Relaxed structures: Fm-3m RbI(100) on Pm-3m RbAu(110)

5 cells of RbI(100) on 6 of RbAu(110), with [031] along [1-10]; the film is strained by +5.0% and −1.1% in the plane and −0.1% along its normal. The learned potential PET-MAD placed the film on the substrate, for up to three pairs of terminations. DFT then relaxed up to 6 Å on each side of the interface, with the rest of the substrate held and the rest of the film rigid, and the same atoms of each slab alone.

The interface (48 Au, 25 I and 73 Rb atoms), relaxed in r2SCAN+rVV10:
146
Lattice="0 11.4453 0 -12.1395 0 0 0 0 51.2" pbc="T T F"
Rb -8.096 2.87 6.631
Rb -4.05 2.87 6.631
Rb -0.003 2.87 6.631
Rb -8.096 8.593 6.631
Rb -4.05 8.593 6.631
Rb -0.003 8.593 6.631
Au -10.124 0.012 6.813
Au -6.077 0.012 6.813
Au -2.031 0.012 6.813
Au -10.124 5.735 6.813
Au -6.077 5.735 6.813
Au -2.031 5.735 6.813
Au -10.118 2.867 9.484
Au -6.072 2.867 9.484
Au -2.025 2.867 9.484
Au -10.118 8.589 9.484
Au -6.072 8.589 9.484
Au -2.025 8.589 9.484
Rb -8.096 0.004 9.564
Rb -4.05 0.004 9.564
Rb -0.003 0.004 9.564
Rb -8.096 5.726 9.564
Rb -4.05 5.726 9.564
Rb -0.003 5.726 9.564
Au -10.116 0 12.368
Au -6.07 0 12.368
Au -2.023 0 12.368
Rb -8.093 2.861 12.368
Rb -4.047 2.861 12.368
Rb 0 2.861 12.368
Au -10.116 5.723 12.368
Au -6.07 5.723 12.368
Au -2.023 5.723 12.368
Rb -8.093 8.584 12.368
Rb -4.047 8.584 12.368
Rb 0 8.584 12.368
Rb -8.093 0 15.23
Rb -4.047 0 15.23
Rb 0 0 15.23
Au -10.116 2.861 15.23
Au -6.07 2.861 15.23
Au -2.023 2.861 15.23
Rb -8.093 5.723 15.23
Rb -4.047 5.723 15.23
Rb 0 5.723 15.23
Au -10.116 8.584 15.23
Au -6.07 8.584 15.23
Au -2.023 8.584 15.23
Au -10.116 0 18.091
Au -6.07 0 18.091
Au -2.023 0 18.091
Rb -8.093 2.861 18.091
Rb -4.047 2.861 18.091
Rb 0 2.861 18.091
Au -10.116 5.723 18.091
Au -6.07 5.723 18.091
Au -2.023 5.723 18.091
Rb -8.093 8.584 18.091
Rb -4.047 8.584 18.091
Rb 0 8.584 18.091
Rb -8.093 0 20.952
Rb -4.047 0 20.952
Rb 0 0 20.952
Au -10.116 2.861 20.952
Au -6.07 2.861 20.952
Au -2.023 2.861 20.952
Rb -8.093 5.723 20.952
Rb -4.047 5.723 20.952
Rb 0 5.723 20.952
Au -10.116 8.584 20.952
Au -6.07 8.584 20.952
Au -2.023 8.584 20.952
Rb -0.054 8.58 23.75
Au -1.952 0.097 23.795
Rb -4.142 2.812 23.783
Rb -12.054 2.918 23.768
Rb -8.077 2.863 23.761
Au -2.099 5.635 23.811
Au -10.055 5.758 23.843
Rb -8.107 8.571 23.795
Rb -3.957 8.604 23.787
Au -10.13 11.433 23.81
Au -6.132 11.376 23.84
Au -6.013 5.76 23.851
Au -2.049 2.89 26.483
Rb -3.996 0.008 26.555
Rb -12.086 0.263 26.633
Au -6.33 2.608 26.646
Au -9.822 3.127 26.631
Rb -0.044 5.707 26.551
Au -10.444 8.597 26.594
Au -5.849 8.599 26.563
Rb -4.026 5.611 26.711
Rb -7.929 5.94 26.702
Au -1.875 8.671 26.721
Rb -8.245 11.201 26.68
Rb -11.892 9.49 29.809
I -10.667 1.481 29.946
Rb -2.143 2.917 29.929
I -5.863 4.487 29.907
Rb -4.63 7.869 29.852
I -8.232 8.731 29.889
Rb -6.9 0.977 29.992
Rb -9.607 5.021 30.005
I -1.074 6.227 29.995
I -3.339 11.109 30.064
Rb -8.254 8.708 33.513
I -11.903 9.78 33.549
I -7.016 0.735 33.583
Rb -10.702 1.757 33.568
I -2.188 2.971 33.591
Rb -5.805 4.188 33.557
I -9.496 5.228 33.58
Rb -1.013 6.391 33.604
I -4.611 7.602 33.566
Rb -3.365 10.993 33.63
Rb -7.04 0.686 37.217
I -10.681 1.83 37.217
Rb -2.184 2.975 37.217
I -5.826 4.119 37.217
Rb -9.468 5.264 37.217
I -0.97 6.409 37.217
Rb -4.612 7.553 37.217
I -8.254 8.697 37.217
Rb -11.895 9.842 37.217
I -3.398 10.987 37.217
I -7.046 0.686 40.872
Rb -10.67 1.837 40.877
I -2.191 2.975 40.872
Rb -5.815 4.127 40.877
I -9.474 5.264 40.872
Rb -0.959 6.416 40.877
I -4.618 7.553 40.872
Rb -8.242 8.705 40.877
I -11.902 9.842 40.872
Rb -3.387 10.994 40.877
Rb -7.039 0.686 44.508
I -10.682 1.829 44.538
Rb -2.184 2.975 44.508
I -5.827 4.118 44.538
Rb -9.467 5.264 44.508
I -0.971 6.407 44.538
Rb -4.611 7.553 44.508
I -8.255 8.696 44.538
Rb -11.895 9.842 44.508
I -3.399 10.985 44.538

The strained slab of Fm-3m RbI(100) alone (25 I and 25 Rb atoms), relaxed in r2SCAN+rVV10:
50
Lattice="0 11.4453 0 -12.1395 0 0 0 0 28" pbc="T T F"
Rb -7.03 0.676 6.729
I -10.68 1.831 6.672
Rb -2.186 2.971 6.718
I -5.827 4.115 6.672
Rb -9.467 5.264 6.727
I -0.97 6.409 6.697
Rb -4.595 7.542 6.728
I -8.252 8.694 6.68
Rb -11.883 9.839 6.725
I -3.395 10.982 6.679
Rb -10.678 1.842 10.342
Rb -5.807 4.122 10.34
Rb -8.244 8.703 10.349
Rb -3.393 10.997 10.349
I -7.032 0.698 10.357
I -2.176 2.992 10.355
I -9.46 5.271 10.351
Rb -0.966 6.423 10.359
I -4.6 7.561 10.351
I -11.886 9.854 10.356
Rb -7.034 0.688 14.007
I -10.676 1.832 14.007
Rb -2.178 2.977 14.007
I -5.82 4.121 14.007
Rb -9.462 5.266 14.007
I -0.964 6.41 14.007
Rb -4.606 7.555 14.007
I -8.248 8.699 14.007
Rb -11.89 9.844 14.007
I -3.392 10.989 14.007
I -7.041 0.688 17.662
Rb -10.665 1.839 17.667
I -2.185 2.977 17.662
Rb -5.809 4.128 17.667
I -9.469 5.266 17.662
Rb -0.953 6.418 17.667
I -4.613 7.555 17.662
Rb -8.237 8.707 17.667
I -11.897 9.844 17.662
Rb -3.381 10.996 17.667
Rb -7.034 0.688 21.297
I -10.677 1.831 21.328
Rb -2.178 2.977 21.297
I -5.821 4.12 21.328
Rb -9.462 5.266 21.297
I -0.965 6.409 21.328
Rb -4.606 7.555 21.297
I -8.249 8.698 21.328
Rb -11.89 9.844 21.297
I -3.393 10.987 21.328
